Relaxed crystal structures

Sr3Cu2O5 (Immm), no spin, relaxed in r2SCAN:
{"group": "Immm", "cell": {"a": 3.485, "b": 3.921, "c": 20.401}, "sites": [["Sr", "2a", 0, 0, 0], ["Sr", "4i", 0, 0, 0.1858], ["Cu", "4i", 0, 0, 0.4045], ["O", "2c", 0.5, 0.5, 0], ["O", "4i", 0, 0, 0.3092], ["O", "4j", 0.5, 0, 0.0953]]}

Sr3Ni2O5 (Immm), relaxed in r2SCAN+U:
{"group": "Immm", "cell": {"a": 3.545, "b": 3.801, "c": 20.118}, "sites": [["Sr", "2a", 0, 0, 0], ["Sr", "4i", 0, 0, 0.1849], ["Ni", "4i", 0, 0, 0.4043], ["O", "2c", 0.5, 0.5, 0], ["O", "4i", 0, 0, 0.3104], ["O", "4j", 0.5, 0, 0.0951]]}
